Relaxed structures from a DFT study of the Σ3 (110)/(114)[1-10] asymmetric tilt grain boundary in fluorite NiSi2

They can include metastable forms and reference structures, such as a clean host or a free molecule. Learned potentials proposed many of the starting structures, and made any amorphous part.

One form of the boundary (49 Ni and 98 Si atoms), relaxed in r2SCAN:
147
Lattice="3.8085 0 0 0 16.1583 -0.0033 -1.9043 0.2859 31.6133" pbc="T T T"
Ni 0.952 1.34 0.913
Si 2.856 2.676 0.872
Si 2.856 5.384 0.863
Ni 0.952 6.724 0.877
Si 2.856 0.009 0.968
Si 2.856 8.08 0.988
Si 2.856 10.788 1.046
Ni 0.952 12.13 1.021
Si 2.856 13.466 1.004
Ni 2.856 4.017 2.726
Si 0.952 2.691 2.799
Si 0.952 5.357 2.77
Si 0.952 8.107 2.792
Ni 2.856 9.435 2.913
Si 0.952 13.474 2.945
Ni 2.856 14.833 2.855
Si 0.952 16.157 2.854
Si 0.952 10.781 2.977
Si 2.856 5.389 4.623
Ni 0.952 6.713 4.577
Ni 0.952 1.375 4.695
Si 2.856 2.718 4.682
Si 2.856 8.103 4.805
Ni 0.952 12.137 4.776
Si 2.856 13.456 4.846
Si 2.856 16.169 4.787
Si 2.856 10.783 5.034
Ni 2.856 4.095 6.472
Si 0.952 7.861 6.498
Si 0.952 2.753 6.584
Ni 2.856 14.864 6.629
Si 0.952 16.169 6.7
Si 0.952 5.484 6.904
Ni 2.856 9.123 6.931
Si 0.952 13.401 6.854
Si 2.856 11.388 7.552
Si 0.952 9.642 8.243
Si 2.856 2.739 8.384
Ni 2.856 5.534 8.42
Ni 0.952 1.463 8.478
Si 2.856 16.119 8.656
Ni 0.952 11.886 8.826
Si 2.856 7.77 8.858
Si 0.952 14.182 9.369
Si 0.952 5.989 9.57
Si 2.856 12.388 10.073
Ni 0.952 8.288 10.159
Si 2.856 4.2 10.255
Si 0.952 2.317 10.625
Si 0.952 10.547 10.729
Ni 2.856 14.685 10.661
Si 2.856 0.767 11.345
Si 2.856 8.732 11.389
Ni 0.952 4.566 11.486
Si 0.952 15.043 11.949
Si 0.952 6.874 12.014
Ni 2.856 11.014 11.993
Si 2.856 13.279 12.544
Ni 0.952 1.089 12.7
Si 2.856 5.058 12.734
Ni 2.856 7.327 13.281
Si 0.952 11.411 13.256
Si 0.952 3.288 13.387
Ni 0.952 13.66 13.84
Si 2.856 1.512 13.929
Si 2.856 9.596 13.862
Si 0.952 15.872 14.535
Si 0.952 7.762 14.552
Ni 2.856 3.742 14.66
Ni 0.952 10.009 15.137
Si 2.856 14.08 15.109
Si 2.856 5.997 15.212
Si 0.952 12.27 15.717
Ni -0.952 16.298 15.803
Si 0.952 4.167 15.896
Si -0.952 10.44 16.401
Si -0.952 2.357 16.504
Ni 0.952 6.428 16.477
Ni -0.952 12.696 16.954
Si 0.952 0.566 17.079
Si 0.952 8.675 17.061
Si -0.952 14.926 17.685
Ni 0.952 2.778 17.773
Si -0.952 6.842 17.751
Si 0.952 13.15 18.227
Ni -0.952 9.111 18.333
Si 0.952 5.027 18.358
Si -0.952 11.379 18.879
Ni 0.952 15.349 18.913
Si -0.952 3.158 19.069
Ni -0.952 5.424 19.62
Si 0.952 9.564 19.599
Si 0.952 1.395 19.664
Ni 0.952 11.872 20.127
Si -0.952 7.706 20.225
Si -0.952 15.67 20.269
Si 0.952 5.89 20.885
Ni -0.952 1.752 20.953
Si 0.952 14.121 20.988
Si -0.952 12.237 21.358
Si -0.952 4.05 21.54
Ni 0.952 8.15 21.454
Si 0.952 10.449 22.044
Si 0.952 2.255 22.244
Ni 0.952 4.552 22.787
Si -0.952 8.667 22.756
Si -0.952 0.318 22.957
Ni 0.952 14.974 23.135
Ni -0.952 10.904 23.193
Si -0.952 13.699 23.23
Si 0.952 6.795 23.37
Si -0.952 5.05 24.062
Ni -0.952 7.315 24.682
Si 0.952 10.954 24.71
Si 0.952 3.037 24.759
Si 0.952 0.269 24.913
Ni -0.952 1.574 24.984
Si 0.952 13.685 25.03
Si 0.952 8.577 25.115
Ni -0.952 12.342 25.142
Si -0.952 5.654 26.579
Si -0.952 0.269 26.827
Si -0.952 2.981 26.768
Ni 0.952 4.301 26.838
Si -0.952 8.335 26.808
Si -0.952 13.72 26.931
Ni 0.952 15.063 26.919
Ni 0.952 9.724 27.036
Si -0.952 11.048 26.99
Si 0.952 5.656 28.636
Si 0.952 2.963 28.669
Ni -0.952 7.003 28.701
Si 0.952 0.28 28.759
Ni -0.952 1.605 28.758
Si 0.952 8.331 28.822
Si 0.952 11.08 28.843
Si 0.952 13.747 28.815
Ni -0.952 12.421 28.887
Si -0.952 2.972 30.609
Ni 0.952 4.308 30.592
Si -0.952 5.65 30.567
Si -0.952 8.358 30.625
Si -0.952 16.429 30.645
Ni 0.952 9.713 30.736
Si -0.952 13.762 30.742
Ni 0.952 15.098 30.7
Si -0.952 11.053 30.75

One form of the boundary (42 Ni and 84 Si atoms), relaxed in r2SCAN:
126
Lattice="3.8085 0 0 0 16.1583 -0.0057 0 -6.1899 27.3278" pbc="T T T"
Ni 0 8.079 0
Si 1.904 14.843 0.03
Si 1.904 9.439 0.068
Si 1.904 12.193 0.108
Ni 0 13.526 0.06
Si 0 3.981 1.838
Ni 1.904 5.311 1.765
Si 0 6.667 1.839
Ni 1.904 0.033 1.922
Si 0 1.356 1.906
Si 0 9.499 1.858
Ni 1.904 10.809 1.965
Si 0 12.15 1.991
Si 0 14.834 1.989
Si 1.904 6.767 3.607
Ni 0 8.092 3.598
Ni 0 2.716 3.772
Si 1.904 4.077 3.798
Ni 0 13.461 3.807
Si 1.904 1.353 3.869
Si 1.904 9.47 3.863
Si 1.904 14.774 3.879
Si 1.904 12.123 4.11
Ni 1.904 5.599 5.47
Si 0 4.309 5.55
Si 0 9.191 5.552
Ni 1.904 -0.031 5.708
Si 0 1.223 5.674
Si 0 14.643 5.877
Ni 1.904 10.457 6.004
Si 0 6.839 6.078
Si 1.904 12.716 6.63
Si 0 10.965 7.315
Si 0 2.877 7.427
Ni 1.904 6.917 7.501
Si 1.904 0.879 7.855
Ni 0 13.24 7.901
Si 1.904 9.127 7.963
Si 0 -0.667 8.583
Si 0 7.289 8.644
Ni 1.904 3.04 8.713
Si 1.904 5.351 9.139
Ni 0 9.645 9.246
Si 1.904 13.595 9.203
Si 0 11.871 9.835
Si 0 3.614 9.895
Ni 1.904 -0.384 9.96
Ni 0 5.863 10.511
Si 1.904 10.004 10.473
Si 1.904 1.838 10.609
Si 0 8.145 11.054
Ni 1.904 12.247 11.133
Si 0 0.071 11.175
Si 1.904 6.302 11.718
Si 1.904 -1.707 11.821
Ni 0 2.299 11.878
Ni 1.904 8.57 12.315
Si 0 4.546 12.412
Si 0 12.66 12.392
Si 1.904 10.81 12.965
Ni 0 -1.276 13.097
Si 1.904 2.735 13.108
Si 0 9.003 13.577
Si 0 0.956 13.749
Ni 1.904 4.979 13.663
Si 1.904 7.224 14.218
Ni 0 11.235 14.229
Si 1.904 -0.851 14.36
Si 0 -2.701 14.933
Si 0 5.413 14.913
Ni 1.904 1.388 15.01
Ni 0 7.66 15.448
Si 1.904 11.666 15.505
Si 1.904 3.657 15.607
Ni 1.904 -2.288 16.192
Si 0 9.887 16.15
Si 0 1.813 16.272
Si 1.904 8.12 16.717
Ni 0 4.096 16.815
Si 1.904 -0.045 16.852
Si 0 6.345 17.43
Ni 1.904 10.342 17.365
Si 0 -1.913 17.491
Si 1.904 -3.636 18.122
Ni 0 0.313 18.08
Si 1.904 4.607 18.186
Ni 1.904 6.918 18.613
Si 0 2.67 18.682
Si 0 10.625 18.743
Ni 0 -3.282 19.425
Si 1.904 0.832 19.362
Si 1.904 9.08 19.47
Ni 1.904 3.041 19.825
Si 0 7.082 19.899
Si 0 -1.006 20.01
Si 1.904 -2.758 20.696
Si 0 3.119 21.247
Ni 1.904 -0.499 21.321
Si 0 -4.684 21.448
Ni 1.904 9.99 21.617
Si 0 8.736 21.651
Si 0 0.768 21.774
Si 0 5.65 21.775
Ni 1.904 4.36 21.855
Si 1.904 -2.165 23.216
Si 1.904 -4.816 23.447
Ni 0 -3.502 23.518
Si 1.904 0.489 23.462
Si 1.904 5.882 23.527
Si 1.904 8.606 23.457
Ni 0 7.243 23.554
Ni 0 1.867 23.728
Si 1.904 3.191 23.719
Si 0 -4.875 25.336
Si 0 -2.191 25.335
Ni 1.904 -0.851 25.361
Si 0 8.603 25.42
Ni 1.904 9.925 25.403
Si 0 0.46 25.468
Si 0 3.292 25.487
Si 0 5.978 25.488
Ni 1.904 4.647 25.561
Si 1.904 -2.234 27.217
Si 1.904 -4.885 27.296
Ni 0 -3.567 27.266
Si 1.904 0.519 27.258

One form of the boundary (49 Ni and 98 Si atoms), relaxed in r2SCAN:
147
Lattice="3.8085 0 0 0 16.1583 -0.0014 -1.9043 0.3189 31.5854" pbc="T T T"
Ni 0.952 1.327 0.945
Si 2.856 2.667 0.905
Si 2.856 5.372 0.902
Ni 0.952 6.719 0.933
Si 2.856 8.071 0.947
Si 2.856 10.799 0.97
Ni 0.952 12.147 1.004
Si 2.856 13.49 0.98
Si 2.856 16.152 0.968
Si 0.952 2.685 2.833
Ni 2.856 4.015 2.766
Si 0.952 5.357 2.828
Si 0.952 8.083 2.834
Ni 2.856 9.432 2.832
Si 0.952 10.784 2.892
Si 0.952 13.482 2.939
Ni 2.856 14.822 2.875
Si 0.952 16.159 2.879
Ni 0.952 1.374 4.735
Si 2.856 2.715 4.724
Si 2.856 5.376 4.685
Ni 0.952 6.711 4.674
Si 2.856 8.049 4.723
Si 2.856 10.777 4.751
Ni 0.952 12.112 4.805
Si 2.856 13.474 4.845
Si 2.856 16.176 4.799
Ni 2.856 4.071 6.527
Si 0.952 2.751 6.646
Si 0.952 8.004 6.635
Ni 2.856 9.374 6.569
Ni 2.856 14.838 6.629
Si 0.952 10.815 6.715
Si 0.952 16.164 6.707
Si 0.952 5.503 6.841
Si 0.952 13.492 6.91
Ni 2.856 5.791 8.288
Si 2.856 2.668 8.433
Si 2.856 10.609 8.418
Ni 0.952 1.405 8.506
Si 2.856 16.074 8.672
Si 2.856 8.111 8.771
Ni 0.952 11.892 8.815
Si 0.952 14.169 9.417
Si 0.952 6.106 9.494
Si 2.856 4.377 10.077
Si 2.856 12.436 10.113
Ni 0.952 8.269 10.226
Si 0.952 2.325 10.631
Si 0.952 10.517 10.707
Ni 2.856 14.706 10.702
Si 2.856 0.8 11.339
Ni 0.952 4.566 11.391
Si 2.856 8.757 11.377
Si 0.952 6.86 11.994
Ni 2.856 11.056 12.006
Si 0.952 15.048 11.987
Si 2.856 5.078 12.636
Si 2.856 13.294 12.597
Ni 0.952 1.092 12.713
Si 0.952 11.427 13.247
Si 0.952 3.318 13.313
Ni 2.856 7.327 13.278
Si 2.856 9.606 13.843
Si 2.856 1.534 13.916
Ni 0.952 13.665 13.891
Si 0.952 7.773 14.534
Si 0.952 15.885 14.538
Ni 2.856 3.783 14.588
Ni 0.952 10.02 15.117
Si 2.856 14.087 15.148
Si 2.856 6.02 15.198
Ni -0.952 0.158 15.793
Si 0.952 4.211 15.835
Si 0.952 12.263 15.75
Si -0.952 2.387 16.437
Si -0.952 10.454 16.387
Ni 0.952 6.454 16.468
Si 0.952 0.589 17.047
Ni -0.952 12.691 16.997
Si 0.952 8.702 17.052
Ni 0.952 2.81 17.694
Si -0.952 6.868 17.742
Si -0.952 14.94 17.669
Si 0.952 5.048 18.339
Ni -0.952 9.147 18.307
Si 0.952 13.156 18.273
Si -0.952 11.396 18.949
Ni 0.952 15.382 18.872
Si -0.952 3.18 18.989
Si 0.952 1.426 19.598
Ni -0.952 5.419 19.58
Si 0.952 9.614 19.592
Si -0.952 7.717 20.208
Ni 0.952 11.909 20.194
Si -0.952 15.675 20.246
Ni -0.952 1.768 20.884
Si 0.952 5.958 20.878
Si 0.952 14.15 20.954
Ni 0.952 8.205 21.36
Si -0.952 4.039 21.473
Si -0.952 12.098 21.508
Si 0.952 10.369 22.092
Si 0.952 2.305 22.168
Ni 0.952 4.582 22.77
Si -0.952 8.363 22.814
Si -0.952 0.4 22.913
Ni 0.952 15.069 23.08
Si -0.952 5.866 23.167
Si -0.952 13.806 23.153
Ni -0.952 10.684 23.297
Si 0.952 2.982 24.676
Si 0.952 10.971 24.745
Si 0.952 0.31 24.878
Si 0.952 5.66 24.871
Si 0.952 13.723 24.94
Ni -0.952 1.636 24.957
Ni -0.952 7.101 25.017
Si 0.952 8.471 24.95
Ni -0.952 12.403 25.059
Si -0.952 3.001 26.741
Si -0.952 0.299 26.786
Ni 0.952 4.362 26.781
Si -0.952 5.697 26.834
Si -0.952 8.425 26.863
Ni 0.952 9.763 26.911
Si -0.952 11.098 26.901
Si -0.952 13.76 26.861
Ni 0.952 15.1 26.851
Si 0.952 2.993 28.646
Si 0.952 0.315 28.706
Ni -0.952 1.652 28.711
Si 0.952 5.69 28.694
Ni -0.952 7.043 28.753
Si 0.952 8.391 28.752
Si 0.952 11.118 28.758
Ni -0.952 12.459 28.819
Si 0.952 13.789 28.753
Si -0.952 0.323 30.618
Si -0.952 2.985 30.605
Ni 0.952 4.327 30.581
Si -0.952 5.675 30.615
Si -0.952 8.403 30.639
Ni 0.952 15.147 30.641
Ni 0.952 9.755 30.653
Si -0.952 11.103 30.683
Si -0.952 13.808 30.68
